Relaxed structures: Pnma Sb2S3(100) on P42/mnm MgF2(100)

2 cells of Sb2S3(100) on 6 of MgF2(100), with [010] along [01-2]; the film is strained by +1.6% and −4.9% in the plane and +2.4% along its normal. The learned potential PET-MAD placed the film on the substrate, for up to three pairs of terminations. DFT then relaxed up to 6 Å on each side of the interface, with the rest of the substrate held and the rest of the film rigid, and the same atoms of each slab alone.

The strained slab of Pnma Sb2S3(100) alone (48 S and 32 Sb atoms), relaxed in r2SCAN+rVV10:
80
Lattice="6.0533 4.5863 0 -6.0533 9.1727 0 0 0 35.84" pbc="T T F"
S -0.063 0.186 6.681
S 2.964 2.479 6.681
Sb 0.467 2.663 7.437
Sb 3.494 4.956 7.437
S -2.932 8.136 7.43
S 0.094 10.429 7.43
S 0.923 5.258 8.649
S 3.95 7.551 8.649
Sb -5.166 7.924 8.598
Sb -2.14 10.217 8.598
Sb -1.799 5.923 9.534
Sb 1.228 8.216 9.534
S 1.061 1.893 9.675
S 4.088 4.186 9.675
S -1.109 8.127 10.592
S 1.917 10.421 10.592
Sb 1.565 4.411 10.875
Sb 4.592 6.704 10.875
S -1.004 4.693 11.568
S 2.023 6.987 11.568
S -2.487 10.435 12.587
S 0.54 12.728 12.587
Sb -2.976 7.896 13.27
Sb 0.051 10.189 13.27
S 0.504 2.389 13.507
S 3.53 4.682 13.507
S -3.484 5.313 14.459
S -0.457 7.606 14.459
Sb 2.781 2.538 14.644
Sb 5.808 4.831 14.644
Sb -0.744 4.579 15.329
Sb 2.282 6.872 15.329
S -3.58 8.71 15.535
S -0.553 11.003 15.535
S -1.497 2.448 16.474
S 1.53 4.741 16.474
Sb -1.064 8.416 16.729
Sb 1.962 10.71 16.729
S -1.546 5.87 17.377
S 1.48 8.163 17.377
S -0.02 0.132 18.448
S 3.007 2.425 18.448
Sb 0.464 2.667 19.125
Sb 3.491 4.96 19.125
S -3.005 8.174 19.372
S 0.021 10.467 19.372
S 0.975 5.254 20.306
S 4.001 7.547 20.306
Sb -5.286 8.027 20.504
Sb -2.259 10.321 20.504
Sb -1.754 5.976 21.194
Sb 1.272 8.269 21.194
S 1.071 1.859 21.395
S 4.097 4.152 21.395
S -1.003 8.115 22.331
S 2.023 10.408 22.331
Sb 1.573 4.443 22.575
Sb 4.6 6.737 22.575
S -0.961 4.697 23.252
S 2.066 6.99 23.252
S -2.501 10.424 24.263
S 0.525 12.717 24.263
Sb -2.974 7.845 24.973
Sb 0.053 10.138 24.973
S 0.43 2.409 25.264
S 3.456 4.702 25.264
S -3.476 5.344 26.156
S -0.449 7.638 26.156
Sb 2.774 2.469 26.308
Sb 5.801 4.763 26.308
Sb -0.628 4.471 27.231
Sb 2.399 6.764 27.231
S -3.61 8.72 27.191
S -0.583 11.013 27.191
S -1.439 2.409 28.413
S 1.588 4.702 28.413
Sb -1.039 8.404 28.403
Sb 1.988 10.697 28.403
S -1.577 5.933 29.151
S 1.45 8.226 29.151
